Relaxed point defects in LiMg6ScO8 (P4/mmm)

Each is one defect in a periodic cell, named by the atoms that it adds and removes. Nearby atoms may have rearranged, and its site needn't be the most stable one. Unless it was free, the lattice is the bulk crystal's, which may come from another functional.

O in place of one Li atom (Li7Mg48O65Sc8, charge -2, atomic moments summing to 0.9 μB), loosely relaxed in r2SCAN:
128
Lattice="-8.4041 -8.4041 0 8.4041 -8.4041 0 0 -8.4041 8.529" pbc="T T T"
Sc 2.063 -14.74 0.002
O 0.036 -14.565 0.028
Li -0.021 -12.628 0.001
Li 4.24 -12.566 0.002
O -4.192 -10.52 0.005
Sc 2.122 -10.531 -0.001
Sc 6.381 -10.23 0.002
O -6.209 -8.404 0.003
Li 0.01 -8.404 0.002
Sc 6.381 -6.578 0.004
O -4.191 -6.288 0.005
Sc -2.103 -6.258 0
Sc 2.122 -6.277 0
O -2.098 -4.183 -0.001
Li -0.021 -4.181 0.002
O 2.123 -4.203 -0.001
Li 4.24 -4.243 0.002
O 0.036 -2.244 0.026
Sc 2.062 -2.068 0.001
O 5.636 -8.404 0.604
Mg 2.069 -16.808 2.135
O 2.105 -14.709 2.143
Mg 4.201 -14.698 2.133
Mg -2.093 -12.654 2.108
Mg -6.291 -12.605 2.144
Mg 2.113 -12.606 2.144
Mg 6.311 -12.556 2.109
O -6.299 -10.502 2.142
Mg -4.203 -10.514 2.133
O -2.098 -10.517 2.12
Mg 0.009 -10.528 2.125
O 2.106 -10.512 2.122
Mg 4.233 -10.451 2.138
Mg -2.105 -8.403 2.102
Mg 4.233 -6.356 2.138
O -2.097 -6.288 2.121
Mg 0.009 -6.279 2.127
O 2.106 -6.296 2.123
Mg 0.002 -18.893 2.151
O -2.075 -14.708 2.192
Mg 0.002 -14.722 2.153
O -4.196 -12.621 2.212
O 0.014 -12.608 2.218
O 4.208 -12.591 2.213
O 6.329 -10.502 2.191
O -4.205 -8.404 2.198
O 0.013 -8.404 2.155
Mg 2.112 -8.404 2.155
O 0.014 -4.199 2.218
O -0.003 -16.807 2.326
Mg -2.079 -16.807 2.366
O 4.097 -8.403 2.397
Mg -2.088 -10.534 4.226
O 0.008 -10.518 4.215
Mg -4.208 -8.404 4.235
O -2.098 -8.404 4.172
Mg 0.039 -8.404 4.16
Mg -2.088 -6.273 4.227
O 0.007 -6.29 4.217
Mg -2.096 -18.938 4.303
O 0.013 -18.916 4.295
Mg -4.222 -16.808 4.34
Mg 0.022 -16.808 4.317
O 2.117 -16.808 4.281
O -4.193 -14.696 4.303
Mg -2.096 -14.678 4.304
O 0.012 -14.699 4.297
Mg 2.108 -14.7 4.268
O 4.207 -14.706 4.252
O -6.292 -12.608 4.264
Mg -4.19 -12.616 4.263
O -2.094 -12.604 4.266
Mg 0.006 -12.599 4.265
O 2.112 -12.604 4.265
Mg 4.214 -12.596 4.263
O 6.31 -12.608 4.266
Mg -6.296 -10.512 4.267
O -4.196 -10.506 4.252
Mg 2.11 -10.497 4.26
O 4.211 -10.516 4.302
O 2.112 -8.404 4.256
Mg 2.11 -6.311 4.261
Mg 0.006 -4.209 4.265
O -2.096 -16.808 4.359
O 0.12 -8.403 6.078
Mg -2.048 -8.405 6.161
O 0.013 -21.022 6.312
O 0.015 -16.808 6.347
O 4.229 -16.808 6.304
O 6.309 -14.716 6.345
O -4.197 -12.601 6.316
O 0.013 -12.594 6.312
O 4.208 -12.611 6.316
O -2.094 -10.498 6.344
O -2.091 -18.924 6.41
Mg 0.008 -18.928 6.392
O 2.111 -18.911 6.391
O -4.198 -16.808 6.355
Mg -2.094 -16.809 6.424
Mg 2.102 -16.808 6.373
O -6.294 -14.705 6.4
Mg -4.201 -14.69 6.404
O -2.092 -14.694 6.411
Mg 0.007 -14.688 6.394
O 2.11 -14.706 6.392
Mg 4.227 -14.691 6.38
Mg 6.32 -12.653 6.421
Mg -6.299 -12.619 6.385
Mg -2.085 -12.56 6.421
Mg 2.105 -12.594 6.385
Mg -4.176 -10.521 6.379
O 2.111 -10.508 6.399
Mg 4.204 -10.522 6.404
Mg 0.006 -10.446 6.384
Mg 2.099 -8.404 6.381
Mg 0.005 -6.362 6.386
O 7.177 -16.808 7.89
Li 4.038 -16.809 8.348
O -2.098 -21.03 8.528
O 2.123 -21.009 8.528
Sc -2.104 -18.955 8.528
O 0.006 -18.919 8.523
O 4.186 -18.933 8.492
Li -4.197 -16.808 8.525
O -2.092 -16.808 8.528
O 2.104 -16.808 8.513
O 0.006 -14.698 8.524
O 4.186 -14.684 8.494

O in place of one Mg atom (Li8Mg47O65Sc8, charge +2), loosely relaxed in r2SCAN:
128
Lattice="-8.4041 -8.4041 0 8.4041 -8.4041 0 0 -8.4041 8.529" pbc="T T T"
Sc -2.028 -14.717 0.038
Sc 2.036 -14.719 0.044
O -2.072 -12.613 0.029
O 2.076 -12.612 0.03
O 0.001 -10.523 0.032
O -6.314 -8.414 0.006
Li -4.206 -8.402 0
Li -0.002 -8.384 0.033
O 6.312 -8.411 0.001
Sc -2.122 -6.309 0.001
O 0 -6.307 0.022
Sc 2.118 -6.305 0
Li -0.002 -4.206 0.01
Sc -2.105 -2.107 0.001
Sc 2.104 -2.108 0.003
Li 0 -16.793 0.073
Mg -2.063 -16.788 2.142
Mg 2.064 -16.787 2.146
O -2.289 -14.715 2.134
O 2.289 -14.716 2.134
Mg -2.225 -12.642 2.143
Mg 2.229 -12.645 2.141
Mg 6.311 -12.608 2.149
O -6.299 -10.52 2.128
Mg -4.216 -10.5 2.147
O -2.059 -10.548 2.132
O 2.061 -10.545 2.133
Mg 4.218 -10.5 2.144
O 6.301 -10.515 2.127
Mg 0.001 -10.335 2.13
Mg -2.106 -8.397 2.149
Mg 2.1 -8.397 2.146
Mg -4.132 -6.319 2.138
O -2.089 -6.305 2.125
Mg 0 -6.294 2.146
O 2.089 -6.306 2.125
Mg 4.13 -6.319 2.136
Mg 0.002 -2.16 2.13
O -0.005 -16.959 2.201
Mg -6.314 -12.61 2.15
O -4.242 -12.602 2.212
O 4.244 -12.597 2.211
O -4.18 -8.424 2.203
O -0.001 -8.367 2.202
O 4.177 -8.42 2.206
O -0.001 -4.213 2.202
O 0.006 -12.889 2.338
O -0.015 -14.308 2.546
O 0.002 -14.592 4.006
Mg 0.001 -16.866 4.205
O -2.088 -16.786 4.248
O 2.088 -16.786 4.248
Mg -2.206 -14.709 4.226
Mg 2.208 -14.709 4.219
O -2.086 -12.622 4.247
O 2.089 -12.62 4.247
O 0.001 -10.515 4.216
O 0 -18.924 4.265
O -4.24 -14.711 4.271
O 4.241 -14.707 4.272
O -6.313 -12.607 4.267
Mg -4.232 -12.605 4.273
Mg 4.235 -12.605 4.267
O 6.315 -12.605 4.266
Mg -6.301 -10.51 4.255
O -4.203 -10.509 4.259
Mg -2.114 -10.502 4.26
Mg 2.114 -10.501 4.26
O 4.204 -10.506 4.26
Mg 6.303 -10.51 4.254
Mg -4.192 -8.41 4.26
O -2.095 -8.413 4.254
Mg -0.003 -8.392 4.261
O 2.095 -8.413 4.253
Mg 4.193 -8.41 4.262
Mg -2.092 -6.305 4.271
O 0 -6.302 4.261
Mg 2.09 -6.305 4.273
Mg 0.001 -4.208 4.264
Mg 0.001 -12.5 4.374
O 0.003 -20.994 6.319
O -4.198 -16.812 6.317
O 4.198 -16.811 6.317
O 0.001 -16.744 6.252
O -4.205 -12.604 6.322
O 0 -12.641 6.328
O 4.206 -12.604 6.32
O 0.002 -8.424 6.296
Mg 0.001 -6.32 6.343
O -2.091 -18.905 6.395
Mg 0 -18.897 6.365
O 2.089 -18.905 6.396
Mg -2.099 -16.802 6.361
Mg 2.101 -16.801 6.357
O -6.302 -14.713 6.396
Mg -4.227 -14.714 6.392
O -2.073 -14.706 6.365
O 2.071 -14.703 6.364
Mg 4.225 -14.715 6.387
O 6.301 -14.71 6.396
Mg -6.3 -12.619 6.377
Mg -2.121 -12.612 6.385
Mg 2.119 -12.612 6.383
Mg 6.305 -12.617 6.374
Mg -4.206 -10.501 6.373
O -2.096 -10.515 6.389
Mg -0.001 -10.485 6.404
O 2.096 -10.514 6.389
Mg 4.203 -10.501 6.375
Mg -2.099 -8.401 6.377
Mg 2.098 -8.401 6.382
Mg -0.002 -14.703 6.543
Li 0.003 -21.048 8.343
O 0.001 -23.105 8.365
O -4.197 -18.917 8.526
Sc -2.105 -18.914 8.521
Sc 2.105 -18.915 8.521
O 4.196 -18.912 8.526
O -2.084 -16.815 8.525
O 2.084 -16.811 8.523
Li 4.207 -16.806 8.509
O -4.194 -14.713 8.511
O 4.195 -14.708 8.51
Li -4.196 -12.62 8.507
O -2.102 -12.615 8.519
O 2.101 -12.615 8.519
Li 4.198 -12.62 8.507
O 0 -10.535 8.512

O in place of one Mg atom (Li8Mg47O65Sc8, charge -2), loosely relaxed in r2SCAN:
128
Lattice="-8.4041 -8.4041 0 8.4041 -8.4041 0 0 -8.4041 8.529" pbc="T T T"
Sc -6.305 -10.5 0.013
O -4.211 -10.509 0.002
Sc 2.122 -10.512 0
O 4.208 -10.508 0.001
Sc 6.305 -10.501 0.016
O -6.306 -8.421 0.024
Li -4.25 -8.374 0.025
O -2.1 -8.411 0.007
O 2.099 -8.411 0.007
Li 4.249 -8.374 0.025
O 6.304 -8.421 0.024
O -4.208 -6.31 0.005
Sc -2.138 -6.312 -0.001
O -0.002 -6.313 0.009
O 4.205 -6.309 0.005
Li -4.22 -4.239 0.002
O -2.106 -4.212 0.01
O 2.105 -4.21 0.012
Li 4.219 -4.238 0.002
Li 0 -16.857 0.101
Sc 1.9 -14.675 0.146
Sc -1.898 -14.675 0.153
O 0.002 -13.528 1.299
O -6.292 -10.536 2.138
O -2.101 -10.509 2.126
O 2.101 -10.511 2.127
O 6.292 -10.535 2.139
Mg 0.001 -10.418 2.131
Mg -4.182 -6.326 2.145
O -2.096 -6.31 2.139
Mg 0.004 -6.306 2.135
O 2.103 -6.313 2.137
Mg 4.19 -6.325 2.145
O 0.002 -16.986 2.209
Mg -2.029 -16.775 2.166
Mg 2.032 -16.775 2.166
O -2.263 -14.73 2.176
O 2.268 -14.73 2.173
Mg -2.089 -12.666 2.166
Mg 2.087 -12.666 2.167
Mg -6.293 -12.616 2.156
O -4.209 -12.601 2.217
O 4.207 -12.603 2.217
Mg 6.289 -12.615 2.155
Mg -4.205 -10.512 2.162
Mg 4.207 -10.514 2.163
O -4.184 -8.437 2.217
Mg -2.118 -8.409 2.152
O 0.001 -8.398 2.198
Mg 2.119 -8.411 2.152
O 4.186 -8.437 2.217
O -0.002 -4.218 2.213
Mg 0 -2.145 2.17
O -0.003 -12.405 2.356
Mg 0 -16.755 4.217
Mg -2.046 -14.721 4.219
Mg 2.047 -14.721 4.217
O 0 -10.531 4.246
Mg 0.002 -8.428 4.246
O 0 -6.313 4.238
O 0 -18.938 4.286
Mg -4.198 -16.808 4.269
O -2.101 -16.824 4.278
O 2.102 -16.824 4.278
Mg 4.2 -16.807 4.268
Mg -6.288 -14.721 4.272
O -4.218 -14.719 4.285
O 4.218 -14.719 4.285
Mg 6.288 -14.721 4.274
Mg 0.001 -12.685 4.34
O -6.304 -12.615 4.267
Mg -4.193 -12.631 4.268
O -2.098 -12.614 4.28
O 2.098 -12.615 4.279
Mg 4.194 -12.632 4.268
O 6.304 -12.615 4.265
Mg -6.305 -10.509 4.264
O -4.198 -10.517 4.274
Mg -2.095 -10.521 4.267
Mg 2.095 -10.521 4.267
O 4.197 -10.517 4.274
Mg 6.305 -10.509 4.264
O -2.096 -8.419 4.254
O 2.099 -8.42 4.254
Mg 0 -4.208 4.267
O 0.001 -14.712 4.435
O -0.001 -8.475 6.241
O 0 -21.009 6.312
O -4.21 -16.826 6.328
O 0 -16.835 6.343
O 4.209 -16.827 6.328
O -4.197 -12.607 6.321
O 4.197 -12.607 6.321
Mg -0.001 -6.351 6.279
O -2.108 -18.918 6.396
Mg -0.001 -18.897 6.357
O 2.108 -18.916 6.397
Mg -6.321 -16.792 6.411
Mg -2.106 -16.809 6.373
Mg 2.105 -16.807 6.373
Mg 6.32 -16.793 6.411
O -6.303 -14.713 6.377
Mg -4.239 -14.723 6.416
O -2.12 -14.718 6.426
Mg -0.001 -14.731 6.423
O 2.119 -14.717 6.424
Mg 4.237 -14.723 6.416
O 6.301 -14.714 6.381
Mg -6.284 -12.64 6.381
Mg -2.111 -12.623 6.39
O 0 -12.599 6.37
Mg 2.111 -12.622 6.391
Mg 6.284 -12.64 6.379
Mg -4.192 -10.51 6.379
O -2.101 -10.517 6.406
Mg 0 -10.518 6.377
O 2.101 -10.516 6.405
Mg 4.192 -10.51 6.38
O 0 -23.383 8.178
Li -0.003 -20.904 8.284
O -2.139 -20.985 8.493
O 2.139 -20.985 8.494
Sc -2.126 -18.915 8.527
O -0.001 -18.916 8.525
Li -0.001 -16.805 8.495
Sc 2.134 -14.713 8.525
Li 0 -12.616 8.515
O 0 -10.538 8.522

O in place of one Mg atom (Li8Mg47O65Sc8, charge +1, atomic moments summing to 0.9 μB), loosely relaxed in r2SCAN:
128
Lattice="-8.4041 -8.4041 0 8.4041 -8.4041 0 0 -8.4041 8.529" pbc="T T T"
Sc -2.021 -14.727 0.032
Sc 2.025 -14.728 0.039
O -2.073 -12.612 0.034
O 2.074 -12.611 0.032
O 0 -10.52 0.034
Li 0 -8.382 0.035
Sc -2.129 -6.303 0.003
O 0.001 -6.307 0.025
Sc 2.13 -6.304 0.005
Li 0 -4.2 0.029
Sc -2.096 -2.102 0.006
Sc 2.097 -2.103 0.005
Li 0.001 -16.789 0.1
Mg -2.039 -16.792 2.14
Mg 2.04 -16.784 2.139
O -2.258 -14.704 2.145
O 2.264 -14.702 2.141
Mg -2.244 -12.634 2.135
Mg 2.244 -12.641 2.137
O -6.296 -10.52 2.125
Mg -4.223 -10.494 2.145
O -2.056 -10.546 2.13
O 2.054 -10.547 2.13
Mg 4.22 -10.496 2.145
O 6.293 -10.522 2.125
Mg 0 -10.315 2.123
Mg -4.147 -6.322 2.136
O -2.095 -6.304 2.121
O 2.093 -6.305 2.123
Mg 4.142 -6.321 2.137
Mg -0.001 -2.14 2.139
O 0 -16.958 2.196
Mg -6.313 -12.605 2.151
O -4.242 -12.6 2.212
O 4.245 -12.598 2.212
Mg 6.314 -12.605 2.152
O -4.183 -8.42 2.202
Mg -2.114 -8.393 2.152
O 0.001 -8.36 2.202
Mg 2.115 -8.395 2.151
O 4.188 -8.417 2.203
Mg -0.001 -6.286 2.15
O 0.001 -4.209 2.203
O 0.001 -12.911 2.339
O -0.02 -14.31 2.536
O -0.005 -14.582 3.977
Mg -0.001 -16.892 4.185
Mg -2.219 -14.714 4.236
Mg 2.217 -14.713 4.226
O -2.083 -12.623 4.241
O 2.083 -12.622 4.243
O 0 -10.519 4.206
O 0 -18.934 4.276
O -2.088 -16.784 4.252
O 2.088 -16.784 4.251
O -4.238 -14.709 4.271
O 4.239 -14.708 4.273
O -6.312 -12.609 4.265
Mg -4.239 -12.605 4.27
Mg 4.239 -12.605 4.271
O 6.312 -12.609 4.266
Mg 8.404 -12.607 4.267
Mg -6.306 -10.513 4.254
O -4.201 -10.511 4.261
Mg -2.115 -10.499 4.259
Mg 2.116 -10.5 4.259
O 4.203 -10.509 4.261
Mg 6.306 -10.514 4.254
Mg -4.193 -8.411 4.258
O -2.094 -8.415 4.253
Mg 0.001 -8.388 4.267
O 2.095 -8.414 4.252
Mg 4.193 -8.412 4.258
Mg -2.092 -6.305 4.272
O 0 -6.301 4.26
Mg 2.091 -6.305 4.274
Mg 0.002 -12.495 4.378
O -0.001 -16.744 6.247
O -0.001 -20.999 6.319
O -4.198 -16.814 6.314
O 4.198 -16.813 6.315
O -4.205 -12.606 6.321
O 0 -12.649 6.325
O 4.204 -12.607 6.322
O 0 -8.428 6.289
Mg 0.003 -6.322 6.347
O -2.09 -18.904 6.402
Mg 0 -18.912 6.354
O 2.092 -18.905 6.403
Mg -2.103 -16.802 6.356
Mg 2.101 -16.801 6.355
O -6.298 -14.711 6.397
Mg -4.229 -14.718 6.394
O -2.068 -14.703 6.369
O 2.07 -14.703 6.369
Mg 4.229 -14.716 6.392
O 6.3 -14.711 6.397
Mg -6.307 -12.621 6.371
Mg -2.122 -12.612 6.386
Mg 2.122 -12.612 6.386
Mg 6.306 -12.619 6.372
Mg -4.203 -10.502 6.374
O -2.094 -10.518 6.388
Mg 0.001 -10.477 6.41
O 2.096 -10.517 6.389
Mg 4.203 -10.501 6.376
Mg -2.094 -8.402 6.38
Mg 2.094 -8.401 6.381
Mg 0 -14.709 6.557
Li 0 -21.054 8.325
O -0.001 -23.102 8.354
O -4.197 -18.917 8.527
Sc -2.109 -18.916 8.519
Sc 2.11 -18.915 8.523
O 4.198 -18.916 8.526
O -6.309 -16.819 8.527
Li -4.215 -16.804 8.526
O -2.082 -16.812 8.526
O 2.083 -16.811 8.525
Li 4.216 -16.805 8.52
O 6.309 -16.818 8.528
O -4.198 -14.711 8.512
O 4.201 -14.711 8.515
Li -4.195 -12.621 8.506
O -2.1 -12.616 8.517
O 2.1 -12.617 8.517
Li 4.196 -12.621 8.505
O 0 -10.54 8.505

O in place of one Mg atom (Li8Mg47O65Sc8, charge -1, atomic moments summing to 0.9 μB), loosely relaxed in r2SCAN:
128
Lattice="-8.4041 -8.4041 0 8.4041 -8.4041 0 0 -8.4041 8.529" pbc="T T T"
O -2.074 -12.612 0.024
Sc -2.108 -10.518 0.008
O 0.003 -10.53 0.013
O 4.206 -10.509 0
Sc 6.311 -10.508 0.014
O -6.307 -8.415 0.002
Li -4.218 -8.403 0.012
O -2.095 -8.42 0.008
O 2.097 -8.415 0.007
Li 4.221 -8.399 0.014
O 6.31 -8.414 0.012
O 0 -6.316 0.002
O -2.103 -4.214 0.004
O 2.104 -4.214 0.001
Sc 2.093 -2.107 0.011
Li 0.002 -16.798 0.137
Sc -2.014 -14.717 0.077
Sc 2.029 -14.716 0.059
O 0.256 -13.532 1.714
O -2.255 -14.706 2.132
O 2.282 -14.747 2.134
Mg 2.227 -12.669 2.122
O -6.298 -10.533 2.129
O -2.108 -10.514 2.136
O 2.088 -10.542 2.121
O 6.293 -10.534 2.131
Mg 0.003 -10.375 2.13
O -2.095 -6.318 2.129
Mg 0.001 -6.307 2.141
O 2.097 -6.318 2.132
O 0.001 -16.971 2.197
Mg -2.025 -16.773 2.166
Mg 2.028 -16.785 2.161
Mg -2.242 -12.654 2.175
Mg -6.309 -12.619 2.154
O -4.247 -12.599 2.219
O 4.238 -12.605 2.211
Mg 6.305 -12.618 2.153
Mg -4.223 -10.497 2.16
Mg 4.219 -10.502 2.156
O -4.184 -8.433 2.21
Mg -2.118 -8.413 2.156
O 0.002 -8.389 2.208
Mg 2.119 -8.412 2.152
O 4.185 -8.434 2.209
Mg -4.162 -6.34 2.153
Mg 4.175 -6.336 2.154
O -0.001 -4.22 2.211
Mg -0.002 -2.138 2.168
O -0.187 -12.387 2.336
Mg -0.003 -16.758 4.214
Mg -2.048 -14.718 4.207
Mg 2.038 -14.721 4.204
O 2.072 -12.619 4.226
O -0.008 -10.529 4.247
O -0.002 -18.938 4.282
Mg 2.089 -18.911 4.263
O -2.102 -16.818 4.27
O 2.096 -16.815 4.27
Mg 4.192 -16.809 4.265
O -4.219 -14.721 4.277
O 4.214 -14.716 4.277
Mg 6.295 -14.719 4.274
O -6.308 -12.618 4.268
Mg -4.218 -12.626 4.281
O -2.121 -12.612 4.284
Mg 4.209 -12.631 4.268
O 6.307 -12.618 4.268
O -4.208 -10.515 4.271
Mg -2.108 -10.514 4.273
Mg 2.093 -10.525 4.259
O 4.197 -10.525 4.266
Mg 6.311 -10.512 4.261
O -2.099 -8.415 4.261
Mg -0.002 -8.416 4.265
O 2.095 -8.424 4.254
Mg 4.207 -8.412 4.262
O -0.001 -6.315 4.252
Mg 2.107 -6.318 4.272
Mg 0 -4.211 4.269
O -0.007 -14.696 4.418
Mg -0.025 -12.667 4.376
O 0.001 -21.008 6.313
O -4.203 -16.832 6.321
O -0.002 -16.834 6.341
O 4.201 -16.823 6.325
O -4.204 -12.609 6.33
O 4.196 -12.611 6.323
O 0 -8.441 6.278
Mg 0.004 -6.337 6.319
O -2.104 -18.927 6.409
Mg 0 -18.904 6.357
O 2.104 -18.915 6.401
Mg -2.1 -16.814 6.369
Mg 2.097 -16.809 6.366
O -6.287 -14.722 6.385
Mg -4.212 -14.729 6.387
O -2.112 -14.718 6.419
Mg 0.001 -14.732 6.412
O 2.117 -14.712 6.418
Mg 4.222 -14.725 6.391
O 6.297 -14.717 6.387
Mg -6.291 -12.631 6.374
Mg -2.119 -12.619 6.393
O -0.003 -12.594 6.374
Mg 2.104 -12.622 6.383
Mg 6.296 -12.638 6.379
Mg -4.199 -10.507 6.376
O -2.104 -10.511 6.407
Mg -0.004 -10.504 6.387
O 2.1 -10.519 6.398
Mg 4.197 -10.515 6.374
Mg -2.094 -8.398 6.393
Mg 2.093 -8.405 6.385
O 0.004 -23.173 8.274
Li 0.016 -21.035 8.298
O 2.129 -21.004 8.5
O -4.202 -18.926 8.527
Sc 2.114 -18.918 8.518
Li 0.001 -16.806 8.485
O -4.202 -14.723 8.516
Sc -2.118 -14.719 8.52
Sc 2.12 -14.717 8.526
O 4.205 -14.715 8.521
Li -4.198 -12.628 8.496
Li -0.001 -12.615 8.505
Li 4.194 -12.633 8.519
O 0.001 -10.534 8.518

O in place of one Sc atom (Li8Mg48O65Sc7, charge +1), relaxed in r2SCAN:
128
Lattice="-8.4041 -8.4041 0 8.4041 -8.4041 0 0 -8.4041 8.529" pbc="T T T"
O 1.523 -14.695 0.011
Li -4.207 -12.586 0.007
Li -0.003 -8.406 0.008
O 2.112 -8.406 -0.001
Li 4.198 -8.425 0.007
Sc -2.093 -6.305 -0.001
Sc 2.083 -6.303 0.002
Sc 6.179 -6.304 0.001
Li -0.002 -4.201 0.008
Mg -4.259 -6.305 2.038
Mg 2.109 -16.753 2.094
O -2.069 -14.707 2.104
Mg 2.109 -12.664 2.099
Mg 6.304 -12.615 2.146
O -6.301 -10.499 2.12
O -2.096 -10.51 2.121
O 2.103 -10.514 2.119
O 6.308 -10.501 2.121
Mg -2.101 -8.397 2.146
O -2.091 -6.304 2.128
Mg -0.002 -6.304 2.139
O 2.109 -6.304 2.112
Mg 0.009 -18.913 2.151
Mg -2.095 -16.807 2.159
O 0.004 -16.782 2.185
Mg -4.203 -14.708 2.178
Mg -6.299 -12.601 2.156
O -4.194 -12.613 2.195
Mg -2.096 -12.608 2.159
O 0.004 -12.634 2.187
O 4.203 -12.61 2.191
Mg -4.203 -10.499 2.154
Mg 0.008 -10.504 2.152
Mg 4.201 -10.514 2.154
O -4.201 -8.404 2.191
O 0.008 -8.41 2.191
Mg 2.106 -8.411 2.158
O 4.21 -8.401 2.195
O 0.008 -4.199 2.191
Mg 0.035 -14.708 2.278
O 2.089 -14.708 2.27
O -6.303 -12.6 4.248
Mg 0.009 -8.41 4.248
O 2.101 -8.412 4.249
Mg -2.111 -6.304 4.224
O -0.01 -6.304 4.215
Mg 2.111 -6.304 4.213
Mg 0.008 -4.198 4.247
O 0.003 -18.908 4.261
Mg -4.205 -16.803 4.276
O -2.095 -16.809 4.263
Mg 0.005 -16.814 4.273
O 2.102 -16.808 4.273
O -4.199 -14.708 4.255
Mg -2.118 -14.709 4.3
O -0.005 -14.708 4.306
Mg 2.111 -14.708 4.319
O 4.205 -14.708 4.268
Mg -4.204 -12.614 4.276
O -2.095 -12.608 4.263
Mg 0.005 -12.602 4.274
O 2.103 -12.607 4.274
Mg 4.204 -12.611 4.253
O 6.308 -12.608 4.261
Mg -6.296 -10.506 4.262
O -4.198 -10.504 4.262
Mg -2.102 -10.507 4.26
O 0.003 -10.509 4.261
Mg 2.108 -10.505 4.264
O 4.206 -10.509 4.262
Mg 6.302 -10.506 4.26
Mg -4.201 -8.401 4.253
O -2.096 -8.405 4.262
O -6.32 -14.707 6.246
Mg 0.04 -6.304 6.241
O 0.003 -21.035 6.336
O -4.202 -16.81 6.336
O 0.011 -16.811 6.331
O 4.209 -16.801 6.329
O -4.202 -12.605 6.335
O 0.011 -12.604 6.331
O 4.21 -12.615 6.328
O 0.003 -8.38 6.336
O -2.094 -18.915 6.398
Mg 0.009 -18.909 6.37
O 2.104 -18.912 6.406
Mg -2.108 -16.801 6.378
Mg 2.108 -16.813 6.374
Mg -6.293 -16.748 6.421
O -2.09 -14.709 6.401
Mg -0.004 -14.708 6.39
O 2.109 -14.707 6.412
Mg 4.2 -14.708 6.355
O 6.335 -14.709 6.421
Mg -6.293 -12.667 6.417
Mg -2.108 -12.617 6.378
Mg 2.108 -12.601 6.375
Mg 6.311 -12.609 6.366
Mg -4.203 -10.515 6.371
O -2.094 -10.503 6.399
Mg 0.009 -10.507 6.371
O 2.104 -10.503 6.405
Mg 4.202 -10.496 6.37
Mg -2.093 -8.405 6.366
Mg -4.269 -14.708 6.479
O 0.208 -23.107 8.52
O -2.055 -21.041 8.526
O 2.055 -20.988 8.526
Li 0.016 -20.888 8.52
O -4.203 -18.921 8.527
Sc -2.106 -18.895 8.523
O 0.003 -18.907 8.526
Sc 2.108 -18.885 8.527
O 4.2 -18.902 8.528
O -6.347 -16.839 8.524
O -2.077 -16.823 8.528
O 6.349 -16.779 8.525
Li -4.262 -16.71 8.512
O -4.08 -14.708 8.527
O 0.032 -14.708 8.527
O 4.207 -14.708 8.528
Li -4.26 -12.706 8.516
O -2.077 -12.594 8.527
O 2.112 -12.606 8.528
Sc -2.105 -10.521 8.524
O 0.002 -10.509 8.526
Sc 2.108 -10.527 8.527
Li 0.021 -8.525 8.522
